Relaxed structures from a DFT study of the Si-terminated fluorite CoSi2(111) / 3.3 Cl atoms per nm² / Si-terminated fluorite CoSi2(111) junction

They can include metastable forms and reference structures, such as a clean host or a free molecule. Learned potentials proposed many of the starting structures, and made any amorphous part.

The stack (2 Cl, 41 Co and 82 Si atoms), relaxed in r2SCAN under constraints:
125
Lattice="6.5102 0 0 -3.2551 9.3966 0 0 0 38" pbc="T T F"
Si 2.17 0 6.5
Si 5.425 1.879 6.5
Si 2.17 3.759 6.5
Si -1.085 5.638 6.5
Si 2.17 7.517 6.5
Co 0 0 7.267
Co 3.255 1.879 7.267
Co 0 3.759 7.267
Co 3.255 5.638 7.267
Co 0 7.517 7.267
Si 4.34 0 8.034
Si 1.085 1.879 8.034
Si 4.34 3.759 8.034
Si 1.085 5.638 8.034
Si -2.17 7.517 8.034
Si 0 0 9.569
Si 3.255 1.879 9.569
Si 0 3.759 9.569
Si 3.255 5.638 9.569
Si 0 7.517 9.569
Co 4.34 0 10.336
Co 1.085 1.879 10.336
Co 4.34 3.759 10.336
Co 1.085 5.638 10.336
Co -2.17 7.517 10.336
Si 2.17 0 11.103
Si 5.425 1.879 11.103
Si 2.17 3.759 11.103
Si -1.085 5.638 11.103
Si 2.17 7.517 11.103
Si 4.337 0.02 12.643
Si 1.087 1.877 12.629
Si 4.342 3.762 12.629
Si 1.082 5.618 12.643
Si -2.157 7.518 12.631
Co 5.443 1.923 13.427
Co 2.188 3.716 13.429
Co -1.104 5.641 13.424
Co 2.18 7.518 13.375
Co -1.103 9.395 13.424
Si 6.483 0.016 14.182
Si 3.282 1.836 14.215
Si 0.026 3.803 14.215
Si 3.227 5.624 14.182
Si 0.005 7.518 14.181
Si 2.262 7.518 15.607
Si 5.497 1.994 15.677
Si 2.242 3.643 15.678
Si -1.198 5.667 15.68
Si -1.197 9.368 15.679
Co -0.05 7.516 16.427
Co 6.436 0.067 16.565
Co 3.338 1.783 16.606
Co 0.083 3.856 16.606
Co 3.178 5.571 16.566
Si 1.109 1.916 17.245
Si 4.364 3.723 17.246
Si -2.22 7.517 17.293
Cl 1.023 5.811 17.63
Cl 1.023 9.227 17.63
Si 0.455 0.166 18.803
Si 2.962 2.107 18.841
Si -0.291 3.525 18.841
Si 3.706 5.47 18.805
Co -2.125 7.515 19.608
Si 5.522 1.845 20.356
Si 2.268 3.789 20.358
Si -0.915 5.637 20.393
Si -0.914 9.393 20.393
Si 2.2 7.515 20.462
Co 3.381 1.856 21.036
Co 0.126 3.78 21.035
Co 3.354 5.646 21.034
Co -3.156 9.387 21.032
Co 0.074 7.516 21.124
Si 1.186 1.878 21.874
Si 4.441 3.758 21.874
Si 1.193 5.642 21.897
Si 1.194 9.391 21.896
Si -2.088 7.516 21.973
Si 0.1 0.007 23.4
Si 3.352 1.883 23.386
Si 0.097 3.752 23.386
Si 3.354 5.628 23.401
Si 0.098 7.516 23.416
Co 1.182 1.882 24.146
Co 4.437 3.754 24.147
Co 4.442 0.007 24.159
Co 1.186 5.629 24.16
Co -2.082 7.517 24.189
Si 2.27 0.007 24.937
Si 5.524 1.885 24.936
Si 2.268 3.751 24.936
Si -0.985 5.63 24.937
Si 2.257 7.516 24.94
Si 4.438 0.001 26.469
Si 1.183 1.881 26.469
Si 4.438 3.76 26.469
Si 1.183 5.639 26.469
Si -2.072 7.519 26.469
Co 2.268 0.001 27.237
Co 5.523 1.881 27.237
Co 2.268 3.76 27.237
Co -0.987 5.639 27.237
Co 2.268 7.519 27.237
Si 0.098 0.001 28.004
Si 3.353 1.881 28.004
Si 0.098 3.76 28.004
Si 3.353 5.639 28.004
Si 0.098 7.519 28.004
Si 2.268 0.001 29.538
Si 5.523 1.881 29.538
Si 2.268 3.76 29.538
Si -0.987 5.639 29.538
Si 2.268 7.519 29.538
Co 0.098 0.001 30.306
Co 3.353 1.881 30.306
Co 0.098 3.76 30.306
Co 3.353 5.639 30.306
Co 0.098 7.519 30.306
Si 4.438 0.001 31.073
Si 1.183 1.881 31.073
Si 4.438 3.76 31.073
Si 1.183 5.639 31.073
Si -2.072 7.519 31.073

The stack (2 Cl, 41 Co and 82 Si atoms), relaxed in r2SCAN under constraints:
125
Lattice="6.5102 0 0 -3.2551 9.3966 0 0 0 38" pbc="T T F"
Si 2.17 0 6.5
Si 5.425 1.879 6.5
Si 2.17 3.759 6.5
Si -1.085 5.638 6.5
Si 2.17 7.517 6.5
Co 0 0 7.267
Co 3.255 1.879 7.267
Co 0 3.759 7.267
Co 3.255 5.638 7.267
Co 0 7.517 7.267
Si 4.34 0 8.034
Si 1.085 1.879 8.034
Si 4.34 3.759 8.034
Si 1.085 5.638 8.034
Si -2.17 7.517 8.034
Si 0 0 9.569
Si 3.255 1.879 9.569
Si 0 3.759 9.569
Si 3.255 5.638 9.569
Si 0 7.517 9.569
Co 4.34 0 10.336
Co 1.085 1.879 10.336
Co 4.34 3.759 10.336
Co 1.085 5.638 10.336
Co -2.17 7.517 10.336
Si 2.17 0 11.103
Si 5.425 1.879 11.103
Si 2.17 3.759 11.103
Si -1.085 5.638 11.103
Si 2.17 7.517 11.103
Si 1.078 1.894 12.628
Si 4.333 3.751 12.634
Si 1.091 5.639 12.641
Si -2.16 7.51 12.627
Si 1.098 9.395 12.627
Co 2.164 0.016 13.378
Co 5.429 1.876 13.433
Co 2.16 3.764 13.437
Co -1.09 5.622 13.418
Co 2.193 7.514 13.428
Si 3.257 1.887 14.149
Si 0.003 7.519 14.103
Si 6.507 0.003 14.178
Si -0.01 3.755 14.195
Si 3.255 5.63 14.196
Si 2.146 0.03 15.578
Si 5.417 1.861 15.696
Si 2.172 3.731 15.693
Si -1.096 5.641 15.673
Si 2.208 7.53 15.702
Co 0.002 7.559 16.358
Co 3.223 1.845 16.497
Co -0.026 3.782 16.609
Co 3.275 5.589 16.555
Co -3.248 9.385 16.61
Si 1.075 5.651 16.944
Si -2.079 7.541 17.09
Si 1.063 1.922 17.222
Si 4.322 3.659 17.161
Si 1.106 9.375 17.156
Co 2.205 0.085 17.969
Si 0.038 0.215 18.843
Si 3.25 2.018 18.833
Si -0.02 3.401 18.836
Cl 3.987 6.04 18.803
Cl 0.802 6.81 19.074
Si 5.346 1.818 20.347
Si -1.125 9.201 20.298
Si 2.171 3.647 20.4
Si 2.177 7.359 20.747
Co 3.137 9.299 21.024
Co 3.199 1.698 21.086
Co -0.035 3.695 21.059
Co 3.383 5.515 21.132
Co -0.055 7.255 21.177
Si 1.034 1.769 21.858
Si 4.332 3.58 21.907
Si 1.161 5.433 21.943
Si -2.156 7.471 21.92
Si 0.964 9.227 21.889
Si 3.228 1.744 23.41
Si -0.026 3.614 23.416
Si 3.251 5.493 23.434
Si 3.216 9.276 23.388
Si -0.023 7.369 23.456
Co 1.059 1.739 24.15
Co 4.319 3.618 24.185
Co 1.077 5.486 24.192
Co -2.205 7.398 24.184
Co 1.053 9.259 24.166
Si 5.401 1.735 24.95
Si 2.14 7.382 24.948
Si 2.144 3.605 24.957
Si -1.103 5.505 24.954
Si -1.113 9.273 24.953
Si 1.062 1.741 26.486
Si 4.317 3.621 26.486
Si 1.062 5.5 26.486
Si -2.193 7.379 26.486
Si 1.062 9.259 26.486
Co 5.402 1.741 27.253
Co 2.147 3.621 27.253
Co -1.108 5.5 27.253
Co 2.147 7.379 27.253
Co -1.108 9.259 27.253
Si 3.232 1.741 28.02
Si -0.023 3.621 28.02
Si 3.232 5.5 28.02
Si -0.023 7.379 28.02
Si 3.232 9.259 28.02
Si 5.402 1.741 29.554
Si 2.147 3.621 29.554
Si -1.108 5.5 29.554
Si 2.147 7.379 29.554
Si -1.108 9.259 29.554
Co 3.232 1.741 30.322
Co -0.023 3.621 30.322
Co 3.232 5.5 30.322
Co -0.023 7.379 30.322
Co 3.232 9.259 30.322
Si 1.062 1.741 31.089
Si 4.317 3.621 31.089
Si 1.062 5.5 31.089
Si -2.193 7.379 31.089
Si 1.062 9.259 31.089

The stack (2 Cl, 41 Co and 82 Si atoms), relaxed in r2SCAN under constraints:
125
Lattice="6.5102 0 0 -3.2551 9.3966 0 0 0 38" pbc="T T F"
Si 2.17 0 6.5
Si 5.425 1.879 6.5
Si 2.17 3.759 6.5
Si -1.085 5.638 6.5
Si 2.17 7.517 6.5
Co 0 0 7.267
Co 3.255 1.879 7.267
Co 0 3.759 7.267
Co 3.255 5.638 7.267
Co 0 7.517 7.267
Si 4.34 0 8.034
Si 1.085 1.879 8.034
Si 4.34 3.759 8.034
Si 1.085 5.638 8.034
Si -2.17 7.517 8.034
Si 0 0 9.569
Si 3.255 1.879 9.569
Si 0 3.759 9.569
Si 3.255 5.638 9.569
Si 0 7.517 9.569
Co 4.34 0 10.336
Co 1.085 1.879 10.336
Co 4.34 3.759 10.336
Co 1.085 5.638 10.336
Co -2.17 7.517 10.336
Si 2.17 0 11.103
Si 5.425 1.879 11.103
Si 2.17 3.759 11.103
Si -1.085 5.638 11.103
Si 2.17 7.517 11.103
Si 4.346 0.017 12.632
Si 1.085 1.886 12.637
Si 4.345 3.752 12.637
Si 1.076 5.634 12.64
Si -2.158 7.516 12.641
Co 2.179 0.008 13.41
Co 5.423 1.885 13.437
Co 2.174 3.757 13.419
Co -1.096 5.624 13.423
Co 2.182 7.529 13.377
Si -0.003 7.513 14.135
Si 0.01 0.021 14.168
Si 3.261 1.892 14.191
Si 0.006 3.751 14.188
Si 3.239 5.629 14.179
Si 2.123 7.596 15.6
Si 5.439 1.92 15.731
Si 2.162 3.709 15.72
Si -1.179 5.552 15.701
Si -1.021 9.389 15.666
Co 0.031 7.477 16.426
Co 0.084 0.009 16.519
Co 3.275 1.852 16.532
Co 0.007 3.783 16.542
Co 3.07 5.684 16.488
Si -2.21 7.49 16.83
Si 1.151 9.395 17.186
Si 1.123 1.89 17.264
Si 4.299 3.826 17.339
Cl 2.071 6.225 18.525
Cl -0.861 7.184 18.524
Si 6.379 0.197 18.737
Si 3.311 1.702 18.765
Si -0.036 3.436 18.775
Co 4.336 3.566 19.677
Si 5.46 1.676 20.401
Si 2.16 3.618 20.439
Si -1.101 5.476 20.624
Si 2.178 7.261 20.557
Si -1.026 9.222 20.568
Co 3.297 9.17 20.945
Co 0.017 3.569 21.047
Co 3.289 1.703 21.071
Co 3.294 5.394 21.273
Co 0.028 7.351 21.276
Si 1.109 1.701 21.915
Si 1.141 9.233 21.939
Si 4.39 3.521 22.047
Si 1.107 5.43 21.96
Si -2.166 7.327 21.956
Si 3.287 9.213 23.413
Si 3.277 1.683 23.459
Si 0.029 3.565 23.459
Si 3.271 5.45 23.53
Si 0.026 7.333 23.531
Co 1.108 1.686 24.188
Co 4.366 3.554 24.248
Co 1.094 5.437 24.238
Co -2.158 7.355 24.227
Co 1.13 9.224 24.208
Si 5.465 1.688 25.009
Si 2.187 3.556 25.01
Si -1.078 5.457 25.008
Si 2.183 7.332 25.003
Si -1.051 9.221 25.003
Si 1.108 1.692 26.536
Si 4.363 3.572 26.536
Si 1.108 5.451 26.536
Si -2.147 7.33 26.536
Si 1.108 9.21 26.536
Co 5.448 1.692 27.303
Co 2.193 3.572 27.303
Co -1.062 5.451 27.303
Co 2.193 7.33 27.303
Co -1.062 9.21 27.303
Si 3.278 1.692 28.07
Si 0.023 3.572 28.07
Si 3.278 5.451 28.07
Si 0.023 7.33 28.07
Si 3.278 9.21 28.07
Si 5.448 1.692 29.605
Si 2.193 3.572 29.605
Si -1.062 5.451 29.605
Si 2.193 7.33 29.605
Si -1.062 9.21 29.605
Co 3.278 1.692 30.372
Co 0.023 3.572 30.372
Co 3.278 5.451 30.372
Co 0.023 7.33 30.372
Co 3.278 9.21 30.372
Si 1.108 1.692 31.139
Si 4.363 3.572 31.139
Si 1.108 5.451 31.139
Si -2.147 7.33 31.139
Si 1.108 9.21 31.139

The stack (2 Cl, 41 Co and 82 Si atoms), relaxed in r2SCAN under constraints:
125
Lattice="6.5102 0 0 -3.2551 9.3966 0 0 0 38" pbc="T T F"
Si 2.17 0 6.5
Si 5.425 1.879 6.5
Si 2.17 3.759 6.5
Si -1.085 5.638 6.5
Si 2.17 7.517 6.5
Co 0 0 7.267
Co 3.255 1.879 7.267
Co 0 3.759 7.267
Co 3.255 5.638 7.267
Co 0 7.517 7.267
Si 4.34 0 8.034
Si 1.085 1.879 8.034
Si 4.34 3.759 8.034
Si 1.085 5.638 8.034
Si -2.17 7.517 8.034
Si 0 0 9.569
Si 3.255 1.879 9.569
Si 0 3.759 9.569
Si 3.255 5.638 9.569
Si 0 7.517 9.569
Co 4.34 0 10.336
Co 1.085 1.879 10.336
Co 4.34 3.759 10.336
Co 1.085 5.638 10.336
Co -2.17 7.517 10.336
Si 2.17 0 11.103
Si 5.425 1.879 11.103
Si 2.17 3.759 11.103
Si -1.085 5.638 11.103
Si 2.17 7.517 11.103
Si 4.326 0.002 12.629
Si 1.074 1.875 12.638
Si 4.349 3.766 12.637
Si 1.096 5.633 12.621
Si -2.176 7.518 12.624
Co 5.404 1.888 13.436
Co 2.163 3.753 13.415
Co -1.053 5.653 13.394
Co 2.159 7.518 13.41
Co -1.091 9.392 13.423
Si 3.286 5.608 14.139
Si 6.492 0.021 14.154
Si 3.235 1.901 14.197
Si 0.008 3.754 14.215
Si -0.005 7.523 14.273
Si 2.079 0.036 15.648
Si -1.08 5.597 15.626
Si 2.28 7.439 15.61
Si 5.411 1.946 15.706
Si 2.204 3.778 15.711
Co -0.016 3.78 16.533
Co 3.39 5.626 16.45
Co 3.212 9.337 16.491
Co 3.194 1.781 16.558
Si 4.419 0.157 17.29
Si 0.983 1.849 17.254
Si 4.285 3.689 17.361
Si -2.513 7.486 17.431
Cl 0.339 7.783 18.075
Cl 0.674 4.821 18.365
Si 3.179 5.554 18.712
Si -0.068 0.2 18.803
Si 3.015 1.881 18.781
Co 3.956 3.713 19.72
Co 3.875 7.518 19.681
Si 5.164 1.841 20.415
Si -1.374 5.599 20.441
Si 1.752 3.718 20.516
Si -1.399 9.339 20.522
Si 1.748 7.446 20.596
Co 2.926 1.813 21.051
Co 2.897 5.58 21.125
Co 2.888 9.343 21.109
Co -0.374 3.69 21.239
Co -0.398 7.46 21.24
Si 0.741 1.811 21.97
Si 0.718 5.574 21.992
Si 0.736 9.36 21.972
Si 3.968 3.704 22.055
Si -2.55 7.45 22.062
Si 2.901 1.823 23.47
Si -0.352 3.699 23.516
Si 2.887 5.581 23.5
Si -0.361 7.466 23.522
Si 2.893 9.352 23.485
Co 0.743 1.818 24.241
Co 0.728 9.353 24.243
Co 3.973 3.7 24.268
Co 0.732 5.584 24.264
Co -2.547 7.471 24.276
Si 5.078 1.825 25.036
Si 1.807 3.698 25.04
Si -1.446 5.586 25.041
Si 1.799 7.474 25.038
Si -1.438 9.341 25.039
Si 0.725 1.827 26.569
Si 3.98 3.706 26.569
Si 0.725 5.586 26.569
Si -2.53 7.465 26.569
Si 0.725 9.344 26.569
Co 5.065 1.827 27.336
Co 1.81 3.706 27.336
Co -1.445 5.586 27.336
Co 1.81 7.465 27.336
Co -1.445 9.344 27.336
Si 2.895 1.827 28.103
Si -0.36 3.706 28.103
Si 2.895 5.586 28.103
Si -0.36 7.465 28.103
Si 2.895 9.344 28.103
Si 5.065 1.827 29.637
Si 1.81 3.706 29.637
Si -1.445 5.586 29.637
Si 1.81 7.465 29.637
Si -1.445 9.344 29.637
Co 2.895 1.827 30.405
Co -0.36 3.706 30.405
Co 2.895 5.586 30.405
Co -0.36 7.465 30.405
Co 2.895 9.344 30.405
Si 0.725 1.827 31.172
Si 3.98 3.706 31.172
Si 0.725 5.586 31.172
Si -2.53 7.465 31.172
Si 0.725 9.344 31.172

The stack (2 Cl, 42 Co and 84 Si atoms), relaxed in r2SCAN under constraints:
128
Lattice="6.5102 0 0 -3.2551 9.3966 0 0 0 38" pbc="T T F"
Si 2.17 0 6.5
Si 5.425 1.879 6.5
Si 2.17 3.759 6.5
Si -1.085 5.638 6.5
Si 2.17 7.517 6.5
Co 0 0 7.267
Co 3.255 1.879 7.267
Co 0 3.759 7.267
Co 3.255 5.638 7.267
Co 0 7.517 7.267
Si 4.34 0 8.034
Si 1.085 1.879 8.034
Si 4.34 3.759 8.034
Si 1.085 5.638 8.034
Si -2.17 7.517 8.034
Si 0 0 9.569
Si 3.255 1.879 9.569
Si 0 3.759 9.569
Si 3.255 5.638 9.569
Si 0 7.517 9.569
Co 4.34 0 10.336
Co 1.085 1.879 10.336
Co 4.34 3.759 10.336
Co 1.085 5.638 10.336
Co -2.17 7.517 10.336
Si 2.17 0 11.103
Si 5.425 1.879 11.103
Si 2.17 3.759 11.103
Si -1.085 5.638 11.103
Si 2.17 7.517 11.103
Si 1.085 1.884 12.635
Si 4.332 3.753 12.63
Si 1.088 5.646 12.632
Si -2.153 7.517 12.636
Si 1.098 9.393 12.642
Co 2.179 0.011 13.419
Co 5.424 1.887 13.422
Co 2.158 3.769 13.412
Co -1.083 5.621 13.407
Co 2.191 7.511 13.419
Si -0.006 7.515 14.131
Si 0.008 0.009 14.156
Si 3.251 1.89 14.163
Si -0.006 3.756 14.188
Si 3.27 5.632 14.175
Si 2.138 0.021 15.698
Si 5.443 1.935 15.691
Si 2.167 3.731 15.653
Si -1.115 5.609 15.668
Si 2.253 7.495 15.679
Co -0.013 7.485 16.391
Co 0.007 0.025 16.513
Co 3.233 1.975 16.513
Co -0.007 3.752 16.595
Co 3.272 5.623 16.572
Si 4.339 0.021 16.771
Si 1.134 5.562 16.918
Si 1.082 1.893 17.303
Si 4.349 3.778 17.278
Si -2.199 7.529 17.292
Cl 0.463 6.725 18.546
Cl 3.905 0.044 18.835
Si -0.223 3.668 18.831
Si -2.971 9.383 18.751
Si 3.096 2.303 18.861
Si 3.386 5.503 18.854
Co 0.919 1.901 19.715
Co -2.45 7.523 19.767
Si 2.065 3.969 20.475
Si 5.233 2.002 20.641
Si -1.225 5.714 20.649
Si 2 0.026 20.713
Si 1.983 7.631 20.787
Co -0.091 3.857 21.106
Co 3.068 2.033 21.16
Co 6.352 0.132 21.29
Co 3.104 5.758 21.271
Co -0.197 7.594 21.41
Si 4.157 0.127 22.096
Si 0.94 2.008 22.139
Si 4.196 3.874 22.069
Si 0.933 5.716 22.096
Si -2.348 7.631 22.196
Si 6.344 0.113 23.633
Si 3.096 1.997 23.578
Si -0.148 3.862 23.572
Si 3.087 5.726 23.618
Si -0.167 7.619 23.672
Co 4.202 3.854 24.333
Co 4.172 0.129 24.36
Co 0.931 1.999 24.36
Co 0.92 5.724 24.363
Co -2.356 7.612 24.406
Si 1.999 0.111 25.149
Si 2.027 3.863 25.148
Si 1.982 7.625 25.15
Si 5.272 1.994 25.153
Si -1.25 5.735 25.154
Si 4.176 0.106 26.679
Si 0.921 1.985 26.679
Si 4.176 3.864 26.679
Si 0.921 5.744 26.679
Si -2.334 7.623 26.679
Co 2.006 0.106 27.446
Co 5.261 1.985 27.446
Co 2.006 3.864 27.446
Co -1.249 5.744 27.446
Co 2.006 7.623 27.446
Si 6.347 0.106 28.213
Si 3.091 1.985 28.213
Si -0.164 3.864 28.213
Si 3.091 5.744 28.213
Si -0.164 7.623 28.213
Si 2.006 0.106 29.748
Si 5.261 1.985 29.748
Si 2.006 3.864 29.748
Si -1.249 5.744 29.748
Si 2.006 7.623 29.748
Co 6.347 0.106 30.515
Co 3.091 1.985 30.515
Co -0.164 3.864 30.515
Co 3.091 5.744 30.515
Co -0.164 7.623 30.515
Si 4.176 0.106 31.282
Si 0.921 1.985 31.282
Si 4.176 3.864 31.282
Si 0.921 5.744 31.282
Si -2.334 7.623 31.282

One of the parted halves (2 Cl, 19 Co and 38 Si atoms), relaxed in r2SCAN with the first 30 atoms held:
59
Lattice="6.5102 0 0 -3.2551 9.3966 0 0 0 38" pbc="T T F"
Si 2.17 0 6.5
Si 5.425 1.879 6.5
Si 2.17 3.759 6.5
Si -1.085 5.638 6.5
Si 2.17 7.517 6.5
Co 0 0 7.267
Co 3.255 1.879 7.267
Co 0 3.759 7.267
Co 3.255 5.638 7.267
Co 0 7.517 7.267
Si 4.34 0 8.034
Si 1.085 1.879 8.034
Si 4.34 3.759 8.034
Si 1.085 5.638 8.034
Si -2.17 7.517 8.034
Si 0 0 9.569
Si 3.255 1.879 9.569
Si 0 3.759 9.569
Si 3.255 5.638 9.569
Si 0 7.517 9.569
Co 4.34 0 10.336
Co 1.085 1.879 10.336
Co 4.34 3.759 10.336
Co 1.085 5.638 10.336
Co -2.17 7.517 10.336
Si 2.17 0 11.103
Si 5.425 1.879 11.103
Si 2.17 3.759 11.103
Si -1.085 5.638 11.103
Si 2.17 7.517 11.103
Si 4.34 0.003 12.625
Si 1.063 1.893 12.612
Si 4.341 3.768 12.617
Si 1.104 5.621 12.642
Si -2.162 7.535 12.65
Co 2.168 0.035 13.413
Co 5.404 1.891 13.416
Co 2.186 3.723 13.45
Co -1.082 5.644 13.399
Co 2.173 7.518 13.432
Si -0.007 0.019 14.133
Si -0.017 7.528 14.129
Si 3.272 1.868 14.21
Si -0.009 3.766 14.181
Si 3.261 5.635 14.153
Si 2.211 0.048 15.693
Si 5.407 1.924 15.667
Si 2.086 3.829 15.687
Si -1.047 5.625 15.688
Si 2.26 7.557 15.727
Co 0.039 0.097 16.389
Co 3.27 5.622 16.424
Co 0.053 7.555 16.397
Co -0.044 3.738 16.46
Si 4.367 0.036 17.035
Si -2.136 7.54 17
Si 1.109 5.714 17.095
Cl 0.338 4.407 18.677
Cl 4.05 0.712 18.965

One of the parted halves (1 Cl, 20 Co and 40 Si atoms), relaxed in r2SCAN with the first 30 atoms held:
61
Lattice="6.5102 0 0 -3.2551 9.3966 0 0 0 38" pbc="T T F"
Si 5.446 1.723 25.015
Si 2.191 3.602 25.015
Si -1.064 5.481 25.015
Si 2.191 7.361 25.015
Si -1.064 9.24 25.015
Co 3.276 1.723 25.782
Co 0.021 3.602 25.782
Co 3.276 5.481 25.782
Co 0.021 7.361 25.782
Co 3.276 9.24 25.782
Si 1.106 1.723 26.549
Si 4.361 3.602 26.549
Si 1.106 5.481 26.549
Si -2.149 7.361 26.549
Si 1.106 9.24 26.549
Si 3.276 1.723 28.084
Si 0.021 3.602 28.084
Si 3.276 5.481 28.084
Si 0.021 7.361 28.084
Si 3.276 9.24 28.084
Co 1.106 1.723 28.851
Co 4.361 3.602 28.851
Co 1.106 5.481 28.851
Co -2.149 7.361 28.851
Co 1.106 9.24 28.851
Si 5.446 1.723 29.618
Si 2.191 3.602 29.618
Si -1.064 5.481 29.618
Si 2.191 7.361 29.618
Si -1.064 9.24 29.618
Cl -1.222 3.594 17.304
Si 3.219 1.64 19.044
Si 0.126 3.594 19.008
Si 3.22 5.548 19.044
Si 0.034 7.359 19.023
Si 3.288 9.225 19.023
Co 4.354 3.595 19.519
Co 1.107 1.719 19.695
Co 1.107 5.471 19.695
Co -2.138 7.35 19.668
Co 1.116 9.236 19.668
Si 5.448 1.728 20.407
Si 2.249 3.596 20.423
Si -1.062 5.463 20.407
Si 2.189 7.368 20.449
Si -1.067 9.22 20.449
Si 4.371 3.596 21.889
Si 1.112 1.713 21.973
Si 1.112 5.477 21.973
Si -2.152 7.35 21.961
Si 1.103 9.237 21.96
Co 5.442 1.733 22.703
Co 2.217 3.595 22.712
Co -1.068 5.458 22.703
Co 2.19 7.362 22.736
Co -1.065 9.225 22.737
Si 3.281 1.712 23.47
Si 0.038 3.596 23.466
Si 3.281 5.479 23.47
Si 0.014 7.342 23.471
Si 3.269 9.246 23.472

One of the parted halves (2 Cl, 19 Co and 38 Si atoms), relaxed in r2SCAN with the first 30 atoms held:
59
Lattice="6.5102 0 0 -3.2551 9.3966 0 0 0 38" pbc="T T F"
Si 2.17 0 6.5
Si 5.425 1.879 6.5
Si 2.17 3.759 6.5
Si -1.085 5.638 6.5
Si 2.17 7.517 6.5
Co 0 0 7.267
Co 3.255 1.879 7.267
Co 0 3.759 7.267
Co 3.255 5.638 7.267
Co 0 7.517 7.267
Si 4.34 0 8.034
Si 1.085 1.879 8.034
Si 4.34 3.759 8.034
Si 1.085 5.638 8.034
Si -2.17 7.517 8.034
Si 0 0 9.569
Si 3.255 1.879 9.569
Si 0 3.759 9.569
Si 3.255 5.638 9.569
Si 0 7.517 9.569
Co 4.34 0 10.336
Co 1.085 1.879 10.336
Co 4.34 3.759 10.336
Co 1.085 5.638 10.336
Co -2.17 7.517 10.336
Si 2.17 0 11.103
Si 5.425 1.879 11.103
Si 2.17 3.759 11.103
Si -1.085 5.638 11.103
Si 2.17 7.517 11.103
Si 1.062 1.885 12.619
Si 4.316 3.761 12.624
Si 1.101 5.627 12.644
Si -2.159 7.544 12.636
Si 1.102 9.393 12.626
Co 2.184 0.037 13.397
Co 5.395 1.894 13.426
Co -1.096 5.651 13.38
Co 2.191 7.507 13.429
Co 2.159 3.731 13.461
Si 0.009 0.013 14.134
Si 0.007 7.546 14.111
Si -0.044 3.776 14.159
Si 3.258 5.62 14.182
Si 3.264 1.865 14.265
Si -1.043 5.725 15.609
Si 2.203 0.017 15.679
Si 5.535 1.828 15.666
Si 1.94 3.796 15.684
Si 2.267 7.437 15.731
Co 0.054 7.545 16.395
Co -3.225 9.362 16.396
Co -0.194 3.833 16.465
Co 3.322 5.453 16.511
Si 1.098 5.693 17.088
Si -2.124 7.51 17.056
Si 1.136 9.376 17.075
Cl 4.567 4.089 17.907
Cl 4.034 0.645 18.997

One of the parted halves (20 Co and 40 Si atoms), relaxed in r2SCAN with the first 30 atoms held:
60
Lattice="6.5102 0 0 -3.2551 9.3966 0 0 0 38" pbc="T T F"
Si 5.446 1.723 25.015
Si 2.191 3.602 25.015
Si -1.064 5.481 25.015
Si 2.191 7.361 25.015
Si -1.064 9.24 25.015
Co 3.276 1.723 25.782
Co 0.021 3.602 25.782
Co 3.276 5.481 25.782
Co 0.021 7.361 25.782
Co 3.276 9.24 25.782
Si 1.106 1.723 26.549
Si 4.361 3.602 26.549
Si 1.106 5.481 26.549
Si -2.149 7.361 26.549
Si 1.106 9.24 26.549
Si 3.276 1.723 28.084
Si 0.021 3.602 28.084
Si 3.276 5.481 28.084
Si 0.021 7.361 28.084
Si 3.276 9.24 28.084
Co 1.106 1.723 28.851
Co 4.361 3.602 28.851
Co 1.106 5.481 28.851
Co -2.149 7.361 28.851
Co 1.106 9.24 28.851
Si 5.446 1.723 29.618
Si 2.191 3.602 29.618
Si -1.064 5.481 29.618
Si 2.191 7.361 29.618
Si -1.064 9.24 29.618
Si 3.279 1.713 19.016
Si 0.024 3.592 19.017
Si 3.28 5.472 19.016
Si 0.024 7.351 19.016
Si 3.279 9.231 19.015
Co 1.109 1.714 19.667
Co 4.364 3.594 19.668
Co 1.109 5.473 19.667
Co -2.146 7.353 19.666
Co 1.108 9.232 19.667
Si 5.448 1.715 20.421
Si 2.193 3.595 20.42
Si -1.062 5.474 20.42
Si 2.193 7.353 20.421
Si -1.062 9.232 20.421
Si 1.105 1.716 21.952
Si 4.36 3.595 21.953
Si 1.105 5.475 21.953
Si -2.15 7.354 21.952
Si 1.105 9.233 21.952
Co 5.444 1.715 22.722
Co 2.189 3.595 22.722
Co -1.066 5.475 22.722
Co 2.19 7.354 22.722
Co -1.065 9.233 22.722
Si 3.275 1.717 23.467
Si 0.019 3.596 23.466
Si 3.275 5.475 23.466
Si 0.02 7.355 23.466
Si 3.275 9.234 23.466

One of the parted halves (1 Cl, 19 Co and 38 Si atoms), relaxed in r2SCAN with the first 30 atoms held:
58
Lattice="6.5102 0 0 -3.2551 9.3966 0 0 0 38" pbc="T T F"
Si 2.17 0 6.5
Si 5.425 1.879 6.5
Si 2.17 3.759 6.5
Si -1.085 5.638 6.5
Si 2.17 7.517 6.5
Co 0 0 7.267
Co 3.255 1.879 7.267
Co 0 3.759 7.267
Co 3.255 5.638 7.267
Co 0 7.517 7.267
Si 4.34 0 8.034
Si 1.085 1.879 8.034
Si 4.34 3.759 8.034
Si 1.085 5.638 8.034
Si -2.17 7.517 8.034
Si 0 0 9.569
Si 3.255 1.879 9.569
Si 0 3.759 9.569
Si 3.255 5.638 9.569
Si 0 7.517 9.569
Co 4.34 0 10.336
Co 1.085 1.879 10.336
Co 4.34 3.759 10.336
Co 1.085 5.638 10.336
Co -2.17 7.517 10.336
Si 2.17 0 11.103
Si 5.425 1.879 11.103
Si 2.17 3.759 11.103
Si -1.085 5.638 11.103
Si 2.17 7.517 11.103
Si 1.063 1.88 12.621
Si 4.32 3.765 12.628
Si 1.1 5.622 12.64
Si -2.16 7.539 12.637
Si 1.102 9.384 12.639
Co 2.187 0.031 13.4
Co 5.395 1.89 13.412
Co 2.16 3.726 13.445
Co -1.09 5.654 13.388
Co 2.186 7.494 13.419
Si 0.01 0 14.137
Si 0.007 7.539 14.142
Si -0.039 3.775 14.154
Si 3.258 5.614 14.187
Si 3.263 1.869 14.273
Si 5.522 1.818 15.647
Si -1.051 5.719 15.621
Si 2.201 0.022 15.684
Si 1.957 3.808 15.669
Si 2.247 7.451 15.701
Co -3.212 9.377 16.41
Co -0.175 3.818 16.451
Co 3.301 5.485 16.52
Co 0.026 7.546 16.45
Si 1.097 5.69 17.107
Si -2.164 7.504 17.075
Si 1.2 9.296 17.063
Cl 4.556 4.04 17.87
